Relaxed structures from a DFT study of these cases:
- an In vacancy with added H near the interface of amorphous Al2O3 on bixbyite In2O3(001)
- an In vacancy near the interface of amorphous Al2O3 on bixbyite In2O3(001)

They can include metastable forms and reference structures, such as a clean host or a free molecule. Learned potentials proposed many of the starting structures, and made any amorphous part.

A periodic cell (Al44In47O138, charge +2, net moment 1 μB), relaxed in r2SCAN:
229
Lattice="10.1571 0 0 0 10.1571 0 0 0 26.5713" pbc="T T T"
O 6.699 4.146 0.048
O 2.129 4.546 0.157
O 3.916 9.37 0.302
In 0.194 4.966 0.996
In 2.654 7.739 0.96
In 7.963 2.731 1.149
In 0.23 9.808 1.059
In 2.765 2.773 1.176
In 5.322 5.42 1.172
In 7.642 7.73 1.179
In 5.281 0.515 1.276
O 9.335 1.239 2.047
O 1.23 6.428 2.096
O 6.346 9.088 2.128
O 4.281 3.979 2.177
O 4.022 6.761 2.294
O 1.743 9.15 2.395
O 3.688 1.311 2.529
O 8.83 4.167 2.457
O 6.786 6.296 2.495
O 9.109 8.652 2.47
O 6.543 1.732 2.572
O 1.417 3.634 2.576
In 7.858 0.126 3.317
In 2.718 5.21 3.269
In 10.038 2.682 3.647
In 5.548 7.719 3.648
In 0.522 7.755 3.647
In 4.96 2.653 3.754
In 2.699 0.143 3.981
In 7.827 5.201 4.037
O 4.053 8.707 4.718
O 8.797 1.268 4.824
O 1.404 1.716 4.785
O 6.495 3.649 4.805
O 1.806 6.358 4.8
O 9.148 6.79 4.806
O 6.818 9.181 4.829
O 3.693 4.113 4.86
O 9.257 4.009 5.216
O 6.369 6.415 5.223
O 1.299 9.108 5.197
O 4.141 1.308 5.258
In 0.298 5.529 6.123
In 0.214 0.528 6.187
In 2.727 2.676 6.231
In 7.834 2.671 6.222
In 5.248 4.862 6.216
In 2.771 7.759 6.172
In 7.778 7.789 6.16
In 5.269 9.945 6.203
O 9.213 9.109 7.106
O 6.392 1.315 7.165
O 1.32 4.035 7.159
O 4.159 6.407 7.191
O 8.769 6.16 7.406
O 6.788 4.059 7.53
O 1.42 6.843 7.537
O 3.709 9.187 7.537
O 1.749 1.258 7.575
O 9.171 1.674 7.603
O 4.077 3.617 7.624
O 6.48 8.699 7.627
In 7.798 0.15 8.412
In 2.727 5.205 8.443
In 0.078 8.062 8.599
In 5.569 2.608 8.753
In 0.497 2.751 8.82
O 9.268 6.246 8.828
In 4.922 7.759 8.755
In 2.746 0.183 9.1
In 7.65 4.99 9.168
O 8.951 3.485 9.757
O 4.042 1.694 9.933
O 1.864 3.992 9.87
O 6.531 6.745 9.858
O 1.444 8.784 9.92
O 8.809 9.102 9.928
O 6.804 1.183 9.955
O 3.718 6.37 9.954
O 4.15 9.114 10.32
O 1.256 1.323 10.365
O 6.248 3.945 10.357
In 5.189 0.531 11.343
In 2.668 2.704 11.284
In 7.845 2.659 11.303
In 5.263 5.566 11.312
In 2.735 7.778 11.318
In 7.646 7.867 11.288
In 0.162 9.97 11.342
O 4.102 4.033 12.199
O 1.324 6.467 12.339
O 6.257 9.127 12.278
O 9.175 1.249 12.41
O 6.411 1.79 12.642
O 6.886 6.35 12.592
O 9.094 8.65 12.642
O 4.11 6.86 12.694
O 1.709 9.213 12.676
O 8.674 3.934 12.775
O 3.596 1.329 12.856
O 1.454 3.49 12.975
In 2.718 5.304 13.356
In 7.65 0.13 13.455
In 0.479 7.706 13.753
In 4.901 2.747 13.854
In 9.89 2.658 13.951
In 5.499 7.749 13.968
In 7.852 5.23 14.143
In 2.549 0.093 14.286
O 3.77 4.266 14.824
O 7.049 8.88 14.854
O 8.993 6.936 15.031
O 4.14 9.066 15.033
O 1.04 1.392 15.122
O 6.612 3.567 15.111
O 8.648 1.103 15.235
O 5.814 1.198 15.199
O 6.145 6.157 15.252
O 2.147 6.334 15.255
O 9.201 4.024 15.441
O 1.034 8.884 15.466
Al 7.231 2.026 15.798
Al 7.983 8.081 16.03
Al 4.741 0.176 16.115
Al 10.106 0.19 16.116
O 3.33 1.216 16.329
Al 5.981 4.761 16.271
Al 2.989 4.965 16.283
O 1.556 3.865 16.4
Al 1.57 7.343 16.626
Al 10.148 4.661 16.731
Al 1.875 2.107 16.75
O 10.119 6.456 16.969
O 9.067 9.118 16.992
O 4.562 4.188 17.158
O 7.419 4.892 17.414
O 7.007 7.621 17.388
O 0.588 1.105 17.572
O 7.261 2.1 17.564
O 5.55 9.923 17.598
O 2.687 6.119 17.691
O 1.316 8.482 18.03
O 9.74 4.002 18.405
Al 7.532 6.329 18.421
O 2.37 2.858 18.529
Al 7.955 3.494 18.454
Al 9.735 8.342 18.48
Al 4.101 3.262 18.583
Al 5.824 8.35 18.589
Al 6.461 0.865 18.717
O 4.088 8.039 18.919
Al 0.729 0.814 19.325
Al 2.534 8.762 19.279
O 4.953 1.863 19.369
Al 3.413 6.314 19.375
O 6.155 6.643 19.427
O 8.862 7.017 19.443
Al 1.063 3.656 19.479
O 6.788 9.454 19.615
O 2.419 0.297 19.738
O 6.875 3.991 19.735
O 4.189 4.623 19.694
O 9.697 9.66 19.699
O 7.654 1.515 20.017
O 2.051 7.349 20.208
O 0.262 2.259 20.26
O 1.818 4.836 20.583
Al 5.863 5.359 20.62
Al 8.159 9.954 20.706
Al 3.904 1.053 20.762
Al 6.47 2.626 20.917
O 4.26 6.334 21.216
Al 8.445 6.846 21.26
O 3.057 2.48 21.518
Al 3.613 4.279 21.508
Al 1.472 6.356 21.537
O 5.529 1.247 21.714
Al 9.289 2.354 21.688
O 5.403 3.973 21.793
O 7.177 5.777 21.804
O 7.865 8.45 21.807
O 3.7 9.513 21.75
O 9.923 6.167 22.001
O 9.088 0.622 22.082
O 7.76 3.064 22.077
Al 3.94 7.758 22.191
O 0.195 3.436 22.64
O 2.314 7.346 22.791
O 1.449 0.944 22.94
Al 1.884 2.822 22.924
Al 6.829 4.266 23.091
O 2.768 4.51 23.065
Al 2.898 10.148 23.189
Al 10.115 0.076 23.413
Al 9.861 4.997 23.432
Al 6.959 8.353 23.353
Al 5.698 1.19 23.454
O 5.21 7.846 23.475
O 0.047 8.562 23.946
O 6.887 10.057 24.002
O 4.087 0.897 24.111
O 6.167 2.733 24.119
O 8.305 4.714 24.161
O 5.902 5.369 24.258
O 0.851 5.831 24.521
O 7.859 7.344 24.456
Al 1.707 7.64 24.521
O 2.509 9.275 24.621
O 1.754 2.997 24.695
O 9.489 1.053 24.812
Al 4.904 6.697 24.88
Al 2.463 4.794 24.954
O 3.178 6.702 25.288
Al 7.901 0.415 25.392
Al 7.415 5.712 25.385
Al 9.379 7.782 25.391
Al 0.512 2.184 25.608
O 4.286 4.406 25.578
Al 3.243 0.396 25.74
Al 5.527 3.039 25.72
O 6.024 6.827 26.309
O 0.873 8.025 26.283
O 8.567 9.187 26.319
O 6.875 1.385 26.411
O 4.277 1.896 26.457
O 9.671 3.242 26.54
O 8.795 6.345 26.538
O 1.622 1.08 26.552

A periodic cell (Al44In47O138, charge +2, net moment 1 μB), relaxed in r2SCAN:
229
Lattice="10.1571 0 0 0 10.1571 0 0 0 26.5713" pbc="T T T"
O 6.697 4.132 0.048
O 2.119 4.533 0.158
O 3.899 9.35 0.311
In 0.184 4.946 1.006
In 2.631 7.731 0.979
In 0.211 9.804 1.069
In 7.952 2.717 1.163
In 2.755 2.767 1.184
In 5.303 5.406 1.171
In 7.625 7.719 1.179
In 5.257 0.501 1.294
O 9.317 1.232 2.065
O 1.214 6.414 2.107
O 6.329 9.078 2.131
O 4.263 3.971 2.186
O 3.999 6.748 2.302
O 1.72 9.14 2.404
O 3.664 1.302 2.54
O 8.815 4.156 2.464
O 6.762 6.289 2.487
O 9.091 8.647 2.461
O 6.524 1.721 2.58
O 1.401 3.622 2.587
In 7.842 0.112 3.338
In 2.685 5.211 3.301
In 10.019 2.681 3.672
In 0.492 7.738 3.652
In 5.521 7.717 3.658
In 4.94 2.65 3.763
In 2.669 0.135 3.995
In 7.801 5.207 4.031
O 4.012 8.697 4.731
O 8.773 1.265 4.848
O 1.369 1.699 4.809
O 6.467 3.656 4.814
O 1.742 6.34 4.844
O 9.108 6.796 4.773
O 6.801 9.163 4.839
O 3.675 4.117 4.868
O 9.224 4.022 5.226
O 6.33 6.415 5.212
O 1.26 9.1 5.2
O 4.108 1.312 5.267
In 0.171 0.487 6.221
In 2.689 2.696 6.215
In 7.814 2.701 6.225
In 5.241 4.884 6.226
In 0.165 5.578 6.202
In 7.765 7.747 6.2
In 2.683 7.754 6.198
In 5.241 9.941 6.188
O 6.368 1.343 7.138
O 1.266 4.043 7.156
O 4.109 6.419 7.182
O 9.201 9.09 7.169
O 8.738 6.326 7.524
O 3.655 9.186 7.524
O 1.713 1.282 7.581
O 9.137 1.714 7.626
O 4.046 3.647 7.617
O 6.82 4.122 7.571
O 1.351 6.814 7.623
O 6.419 8.723 7.611
In 7.777 0.138 8.346
In 2.68 5.229 8.412
In 5.578 2.681 8.693
In 4.864 7.771 8.73
In 0.492 2.751 8.78
In 9.956 7.748 8.754
In 2.658 0.135 9.061
In 7.835 5.229 9.13
O 8.999 3.555 9.814
O 6.738 1.187 9.892
O 4.052 1.675 9.855
O 1.835 4.007 9.864
O 6.403 6.819 9.856
O 1.312 8.77 9.868
O 3.631 6.378 9.956
O 8.726 9.286 9.956
O 6.313 4.017 10.325
O 9.143 6.506 10.292
O 4.057 9.124 10.311
O 1.25 1.371 10.393
In 7.733 2.595 11.104
In 2.756 2.715 11.149
In 5.248 5.608 11.232
In 5.171 0.477 11.268
In 2.633 7.798 11.259
In 7.762 7.792 11.251
In 0.12 10.027 11.274
O 9.755 4.566 12.079
O 3.997 4.105 12.184
O 6.28 9.11 12.248
O 9.121 1.56 12.463
O 0.599 3.949 12.517
O 1.369 6.535 12.468
O 6.387 1.837 12.584
O 6.937 6.22 12.574
O 4.168 6.953 12.639
O 1.655 9.272 12.64
O 9.069 8.884 12.663
O 3.535 1.397 12.806
In 7.619 0.166 13.414
In 2.852 5.502 13.431
In 4.865 2.78 13.792
In 0.382 7.802 13.765
In 5.505 7.836 13.956
In 2.545 0.091 14.241
In 9.857 2.555 14.157
In 7.815 5.458 14.26
O 3.731 4.236 14.81
O 8.906 7.087 14.92
O 6.953 9.033 14.916
O 4.12 9.101 15.008
O 1.068 1.404 15.144
O 6.728 3.609 15.061
O 5.713 1.294 15.161
O 9.38 4.298 15.175
O 8.626 1.155 15.268
O 6.011 6.166 15.261
O 2.187 6.323 15.317
O 1.09 8.919 15.455
Al 7.149 2.009 15.802
Al 7.986 8.17 15.989
Al 4.716 0.2 16.104
Al 0.031 0.133 16.189
Al 5.989 4.743 16.264
Al 3.025 4.953 16.315
O 3.307 1.213 16.36
O 1.542 3.891 16.414
Al 0.019 4.812 16.732
Al 1.673 7.338 16.695
Al 1.896 2.138 16.827
O 9.11 9.105 16.991
O 4.597 4.106 17.133
O 0.112 6.526 17.228
O 7.034 7.621 17.349
O 7.473 4.881 17.351
O 7.23 2.113 17.548
O 5.598 9.944 17.54
O 0.594 1.122 17.59
O 2.891 6.161 17.679
O 1.411 8.568 18.004
O 9.742 3.963 18.336
Al 7.973 3.475 18.445
Al 7.503 6.313 18.392
Al 9.828 8.139 18.401
O 2.388 2.87 18.524
Al 5.843 8.368 18.531
Al 4.124 3.245 18.599
Al 6.468 0.855 18.716
O 4.13 8.145 18.951
Al 0.697 0.742 19.337
O 6.042 6.562 19.299
Al 2.552 8.779 19.317
O 4.958 1.837 19.369
Al 3.589 6.378 19.357
Al 1.051 3.629 19.472
O 8.798 6.958 19.454
O 6.792 9.433 19.59
O 6.872 3.974 19.702
O 4.186 4.604 19.704
O 9.714 9.539 19.657
O 2.404 0.309 19.773
O 7.667 1.494 19.988
O 0.24 2.225 20.231
O 2.088 7.299 20.155
O 1.789 4.768 20.613
Al 5.864 5.332 20.606
Al 8.19 9.893 20.666
Al 3.905 1.029 20.774
Al 6.476 2.601 20.906
O 4.308 6.357 21.191
Al 8.454 6.822 21.262
O 3.06 2.449 21.524
Al 3.601 4.235 21.499
Al 1.485 6.326 21.496
O 5.536 1.225 21.707
Al 9.293 2.326 21.681
O 5.406 3.95 21.777
O 7.172 5.762 21.767
O 7.861 8.426 21.797
O 3.696 9.498 21.752
O 9.106 0.585 22.044
O 9.935 6.15 21.987
O 7.763 3.045 22.059
Al 3.95 7.747 22.198
O 0.193 3.407 22.635
O 2.315 7.32 22.761
O 1.446 0.926 22.945
Al 1.884 2.803 22.93
Al 6.824 4.24 23.089
O 2.787 4.48 23.067
Al 2.893 10.131 23.193
Al 10.11 0.055 23.406
Al 9.867 4.979 23.42
Al 6.964 8.341 23.351
Al 5.696 1.171 23.451
O 5.216 7.836 23.476
O 0.047 8.543 23.941
O 6.889 10.045 23.995
O 4.085 0.88 24.111
O 6.167 2.715 24.113
O 8.305 4.702 24.142
O 5.903 5.35 24.249
O 0.854 5.81 24.508
O 7.861 7.329 24.451
Al 1.707 7.608 24.506
O 2.516 9.242 24.614
O 1.745 2.984 24.697
O 9.477 1.044 24.794
Al 4.907 6.678 24.872
Al 2.469 4.778 24.954
O 3.179 6.664 25.256
Al 7.894 0.408 25.392
Al 7.414 5.693 25.382
Al 9.378 7.769 25.394
Al 0.501 2.169 25.605
O 4.287 4.368 25.584
Al 3.231 0.373 25.745
Al 5.539 3.002 25.73
O 6.017 6.808 26.304
O 0.874 8.002 26.276
O 8.562 9.179 26.314
O 6.86 1.384 26.403
O 1.606 1.058 26.545
O 4.265 1.872 26.463
O 9.661 3.221 26.544
O 8.789 6.332 26.537

A periodic cell (Al44In47O138, charge +2, net moment 1 μB), relaxed in r2SCAN:
229
Lattice="10.1571 0 0 0 10.1571 0 0 0 26.5713" pbc="T T T"
O 6.712 4.115 0.058
O 2.136 4.544 0.163
O 3.918 9.344 0.311
In 2.653 7.71 0.943
In 0.195 4.951 0.976
In 0.234 9.781 1.058
In 7.972 2.706 1.154
In 2.765 2.757 1.161
In 5.32 5.398 1.157
In 7.639 7.71 1.169
In 5.289 0.492 1.27
O 9.347 1.215 2.076
O 1.221 6.404 2.108
O 6.351 9.07 2.136
O 4.279 3.964 2.172
O 4.018 6.744 2.296
O 1.744 9.121 2.404
O 3.694 1.293 2.528
O 8.838 4.147 2.474
O 6.783 6.28 2.497
O 9.107 8.625 2.481
O 6.558 1.706 2.58
O 1.427 3.611 2.579
In 7.871 0.107 3.325
In 2.702 5.205 3.264
In 5.544 7.711 3.642
In 4.976 2.64 3.723
In 10.047 2.682 3.65
In 0.521 7.731 3.652
In 2.704 0.119 3.97
In 7.833 5.205 4.034
O 4.052 8.692 4.732
O 1.409 1.7 4.784
O 6.499 3.643 4.796
O 3.704 4.111 4.836
O 1.781 6.329 4.835
O 9.149 6.792 4.844
O 6.824 9.179 4.84
O 8.806 1.268 4.856
O 4.164 1.302 5.245
O 9.252 4.022 5.25
O 6.373 6.419 5.227
O 1.295 9.091 5.207
In 0.22 0.522 6.189
In 2.764 2.68 6.176
In 7.843 2.668 6.213
In 5.24 4.867 6.169
In 0.224 5.554 6.2
In 2.742 7.74 6.175
In 7.779 7.795 6.187
In 5.274 9.948 6.202
O 1.352 4.032 7.126
O 9.202 9.185 7.13
O 6.416 1.333 7.182
O 4.162 6.41 7.19
O 1.81 1.222 7.523
O 6.832 4.103 7.493
O 3.678 9.184 7.526
O 4.117 3.619 7.598
O 1.394 6.792 7.594
O 6.447 8.729 7.634
O 9.193 1.771 7.704
O 8.779 6.44 7.657
In 7.799 0.158 8.436
In 2.767 5.203 8.433
In 10.076 7.901 8.591
In 0.709 2.66 8.717
In 5.608 2.652 8.761
In 4.853 7.815 8.761
In 7.488 5.395 8.933
In 2.716 0.133 9.112
O 1.941 3.938 9.831
O 4.069 1.695 9.908
O 9.406 4.954 9.921
O 6.451 6.91 9.897
O 1.339 8.724 9.865
O 8.741 8.996 9.915
O 6.879 1.293 9.974
O 9.285 3.629 9.959
O 3.702 6.381 9.958
O 1.274 1.292 10.343
O 6.407 4.093 10.255
O 4.081 9.131 10.341
In 2.688 2.694 11.306
In 5.247 5.604 11.34
In 2.653 7.778 11.327
In 0.12 9.973 11.335
In 5.142 0.548 11.367
In 7.731 2.751 11.399
In 7.606 7.905 11.399
O 4.123 4.046 12.182
O 6.207 9.178 12.303
O 9.128 1.324 12.356
O 1.262 6.474 12.355
O 6.834 6.362 12.598
O 6.337 1.821 12.651
O 4.066 6.893 12.7
O 9.068 8.749 12.653
O 1.667 9.223 12.652
O 8.653 3.989 12.786
O 3.561 1.349 12.854
O 1.44 3.513 12.949
In 2.684 5.34 13.376
In 7.63 0.169 13.482
In 0.403 7.697 13.814
In 4.869 2.775 13.896
In 9.865 2.727 13.995
In 5.443 7.775 14.026
In 7.882 5.315 14.19
In 2.488 0.106 14.294
O 3.746 4.289 14.812
O 8.909 6.992 14.918
O 6.956 8.963 14.894
O 4.091 9.099 15.046
O 1.018 1.462 15.126
O 6.661 3.593 15.109
O 8.631 1.152 15.22
O 5.771 1.262 15.194
O 6.066 6.154 15.26
O 2.096 6.342 15.263
O 1.055 8.948 15.437
O 9.306 4.179 15.452
Al 7.205 2.037 15.816
Al 7.987 8.095 15.963
Al 4.712 0.219 16.105
Al 10.111 0.201 16.132
O 3.303 1.255 16.317
Al 5.996 4.757 16.283
Al 3.041 5 16.301
O 1.594 3.948 16.497
Al 1.685 7.377 16.679
Al 1.861 2.159 16.783
Al 0.041 4.82 16.811
O 9.094 9.091 16.951
O 4.59 4.123 17.147
O 0.146 6.555 17.28
O 7.437 4.899 17.403
O 7.008 7.636 17.353
O 5.595 9.991 17.548
O 0.568 1.135 17.571
O 7.288 2.116 17.573
O 2.994 6.266 17.611
O 1.417 8.602 17.997
Al 7.991 3.515 18.45
O 9.756 4.003 18.429
Al 7.445 6.332 18.407
Al 9.825 8.14 18.361
Al 5.842 8.432 18.497
O 2.385 2.826 18.554
Al 4.109 3.242 18.593
Al 6.499 0.877 18.719
O 4.157 8.219 18.977
Al 0.705 0.733 19.304
Al 3.739 6.42 19.306
O 5.94 6.53 19.269
Al 2.549 8.774 19.311
O 4.977 1.851 19.387
Al 1.062 3.601 19.503
O 8.748 6.97 19.453
O 6.811 9.436 19.58
O 9.718 9.528 19.646
O 6.883 3.962 19.73
O 4.173 4.597 19.712
O 2.403 0.299 19.789
O 7.681 1.478 20.031
O 2.143 7.267 20.127
O 0.251 2.191 20.248
Al 5.862 5.303 20.615
O 1.79 4.725 20.67
Al 8.204 9.883 20.658
Al 3.902 1.025 20.765
Al 6.471 2.585 20.91
O 4.335 6.344 21.212
Al 8.457 6.817 21.252
O 3.066 2.435 21.546
Al 3.589 4.236 21.497
Al 1.498 6.322 21.455
O 5.532 1.212 21.719
Al 9.283 2.304 21.667
O 5.403 3.938 21.794
O 7.173 5.759 21.768
O 7.864 8.418 21.801
O 3.703 9.489 21.764
O 9.946 6.153 21.975
O 9.111 0.565 22.059
O 7.759 3.027 22.078
Al 3.955 7.74 22.186
O 0.188 3.385 22.648
O 2.319 7.301 22.751
Al 1.887 2.796 22.934
O 1.455 0.921 22.978
Al 6.829 4.231 23.08
O 2.809 4.462 23.097
Al 2.907 10.129 23.194
Al 6.965 8.333 23.344
Al 10.12 0.045 23.405
Al 9.877 4.973 23.398
Al 5.704 1.164 23.453
O 5.219 7.828 23.484
O 0.061 8.532 23.947
O 6.892 10.032 24.007
O 4.098 0.868 24.129
O 6.176 2.705 24.129
O 8.315 4.704 24.137
O 5.912 5.342 24.261
O 0.852 5.808 24.515
O 7.866 7.329 24.459
Al 1.714 7.6 24.481
O 2.526 9.229 24.616
O 1.754 2.979 24.712
O 9.488 1.02 24.811
Al 2.474 4.769 24.948
Al 4.911 6.677 24.871
O 3.183 6.673 25.276
Al 7.904 0.383 25.392
Al 7.429 5.695 25.366
Al 9.394 7.754 25.387
Al 0.509 2.151 25.599
O 4.303 4.392 25.604
Al 3.246 0.359 25.738
Al 5.534 3.017 25.723
O 6.031 6.806 26.308
O 0.878 8.001 26.292
O 8.576 9.158 26.326
O 6.887 1.348 26.427
O 4.284 1.873 26.464
O 8.802 6.317 26.538
O 1.623 1.049 26.552
O 9.681 3.204 26.555

A periodic cell (Al44In47O138, charge +2, net moment 1 μB), relaxed in r2SCAN:
229
Lattice="10.1571 0 0 0 10.1571 0 0 0 26.5713" pbc="T T T"
O 6.704 4.151 0.054
O 2.124 4.549 0.155
O 3.916 9.372 0.305
In 0.196 4.968 1.003
In 2.652 7.746 0.969
In 0.229 9.819 1.071
In 7.966 2.735 1.165
In 2.768 2.784 1.18
In 5.321 5.429 1.175
In 7.641 7.74 1.182
In 5.281 0.517 1.283
O 9.338 1.248 2.08
O 1.232 6.431 2.106
O 6.347 9.096 2.138
O 4.279 3.989 2.178
O 4.018 6.768 2.305
O 1.742 9.153 2.403
O 3.689 1.317 2.534
O 8.835 4.172 2.474
O 6.785 6.306 2.496
O 9.11 8.659 2.473
O 6.551 1.732 2.58
O 1.423 3.64 2.59
In 7.865 0.129 3.341
In 2.708 5.227 3.293
In 4.968 2.664 3.745
In 10.046 2.699 3.673
In 0.518 7.75 3.656
In 5.547 7.731 3.663
In 2.703 0.14 3.986
In 7.827 5.223 4.041
O 4.042 8.708 4.735
O 1.4 1.707 4.798
O 6.495 3.664 4.802
O 1.771 6.349 4.842
O 9.142 6.808 4.804
O 6.828 9.183 4.844
O 8.805 1.275 4.869
O 3.707 4.128 4.856
O 9.248 4.031 5.243
O 6.366 6.431 5.223
O 1.292 9.104 5.201
O 4.153 1.319 5.253
In 0.211 0.5 6.211
In 2.747 2.694 6.196
In 7.826 2.695 6.222
In 5.259 4.887 6.213
In 0.209 5.573 6.206
In 2.724 7.757 6.199
In 7.79 7.783 6.204
In 5.272 9.957 6.205
O 1.333 4.038 7.138
O 6.401 1.347 7.17
O 4.145 6.423 7.18
O 9.222 9.146 7.168
O 1.777 1.246 7.542
O 6.837 4.117 7.53
O 3.689 9.188 7.527
O 4.092 3.637 7.622
O 8.775 6.373 7.561
O 1.386 6.802 7.616
O 6.455 8.739 7.624
O 9.162 1.762 7.687
In 7.794 0.159 8.416
In 2.735 5.216 8.428
In 0.649 2.693 8.746
In 4.902 7.784 8.742
In 10.023 7.799 8.71
In 5.612 2.68 8.756
In 2.719 0.134 9.096
In 7.763 5.24 9.05
O 9.057 3.54 9.654
O 6.481 6.824 9.84
O 6.843 1.277 9.949
O 4.069 1.699 9.898
O 1.853 4.004 9.878
O 3.711 6.366 9.942
O 1.36 8.736 9.867
O 8.751 9.159 9.939
O 1.293 1.314 10.346
O 6.405 4.058 10.289
O 9.164 6.448 10.277
O 4.112 9.123 10.316
In 5.206 0.521 11.314
In 2.711 2.696 11.269
In 7.808 2.717 11.305
In 5.286 5.591 11.277
In 2.686 7.77 11.275
In 7.73 7.8 11.319
In 0.149 9.964 11.297
O 4.146 4.039 12.161
O 6.284 9.125 12.24
O 9.173 1.295 12.345
O 1.308 6.45 12.338
O 6.405 1.799 12.632
O 6.842 6.354 12.623
O 1.706 9.214 12.644
O 8.709 3.977 12.714
O 4.092 6.879 12.658
O 9.108 8.712 12.684
O 3.601 1.333 12.834
O 1.481 3.491 12.95
In 2.747 5.317 13.335
In 7.665 0.13 13.419
In 0.482 7.716 13.743
In 4.902 2.745 13.846
In 9.897 2.664 13.91
In 5.498 7.753 13.937
In 7.85 5.235 14.126
In 2.55 0.089 14.258
O 3.759 4.251 14.801
O 7.035 8.898 14.84
O 8.983 6.947 15.01
O 4.141 9.071 15.009
O 1.041 1.397 15.092
O 6.626 3.575 15.094
O 8.65 1.116 15.2
O 5.803 1.213 15.193
O 2.165 6.339 15.241
O 6.133 6.167 15.256
O 9.22 4.044 15.389
O 1.046 8.888 15.452
Al 7.229 2.025 15.78
Al 7.973 8.093 16.009
Al 4.738 0.174 16.101
Al 10.11 0.195 16.091
O 3.326 1.212 16.314
Al 5.992 4.766 16.264
Al 2.993 4.966 16.267
O 1.557 3.867 16.382
Al 1.576 7.344 16.613
Al 1.877 2.111 16.73
Al 10.149 4.666 16.705
O 10.124 6.458 16.945
O 9.069 9.127 16.966
O 4.566 4.187 17.137
O 7.431 4.894 17.401
O 7.017 7.629 17.381
O 0.589 1.11 17.55
O 7.267 2.102 17.547
O 5.55 9.925 17.585
O 2.688 6.117 17.68
O 1.317 8.484 18.016
Al 7.96 3.493 18.445
O 9.745 4.002 18.38
Al 7.54 6.333 18.408
O 2.372 2.863 18.512
Al 9.734 8.351 18.459
Al 4.104 3.266 18.569
Al 5.826 8.352 18.578
Al 6.461 0.869 18.704
O 4.09 8.038 18.907
Al 0.731 0.822 19.306
Al 2.535 8.765 19.265
O 4.954 1.867 19.357
Al 3.409 6.314 19.365
O 6.162 6.645 19.414
O 8.869 7.024 19.43
Al 1.067 3.664 19.462
O 6.788 9.46 19.605
O 2.42 0.301 19.726
O 6.878 3.995 19.724
O 4.194 4.627 19.681
O 9.696 9.67 19.679
O 7.656 1.522 20.004
O 0.263 2.267 20.243
O 2.051 7.355 20.198
O 1.822 4.844 20.566
Al 5.867 5.364 20.61
Al 8.162 9.96 20.694
Al 3.906 1.058 20.754
Al 6.474 2.632 20.909
O 4.262 6.338 21.206
Al 8.448 6.852 21.249
O 3.058 2.485 21.508
Al 3.617 4.283 21.499
Al 1.475 6.363 21.527
O 5.531 1.254 21.706
Al 9.294 2.361 21.677
O 3.702 9.52 21.745
O 5.407 3.979 21.784
O 7.181 5.783 21.794
O 7.87 8.457 21.798
O 9.926 6.173 21.992
O 9.095 0.628 22.069
O 7.764 3.071 22.068
Al 3.944 7.763 22.183
O 0.2 3.442 22.629
O 2.317 7.352 22.783
O 1.454 0.949 22.938
Al 1.887 2.827 22.92
Al 6.833 4.271 23.087
O 2.772 4.513 23.057
Al 2.902 10.152 23.188
Al 6.966 8.359 23.348
Al 10.117 0.084 23.408
Al 5.701 1.197 23.448
Al 9.865 5.004 23.424
O 5.216 7.851 23.466
O 0.051 8.572 23.947
O 6.891 10.064 23.998
O 4.091 0.903 24.11
O 6.174 2.737 24.117
O 8.309 4.721 24.157
O 5.906 5.372 24.257
O 0.854 5.837 24.514
O 7.863 7.353 24.457
Al 1.712 7.642 24.517
O 2.517 9.276 24.619
O 1.751 3.004 24.69
O 9.49 1.064 24.805
Al 4.91 6.705 24.873
Al 2.468 4.799 24.951
O 3.183 6.697 25.276
Al 7.903 0.425 25.39
Al 7.419 5.717 25.386
Al 9.383 7.791 25.394
Al 0.513 2.191 25.608
O 4.29 4.395 25.575
Al 3.245 0.399 25.741
Al 5.54 3.034 25.725
O 6.024 6.832 26.308
O 0.88 8.028 26.284
O 8.571 9.199 26.321
O 6.877 1.397 26.412
O 4.28 1.896 26.461
O 8.798 6.353 26.541
O 1.621 1.084 26.552
O 9.672 3.239 26.552
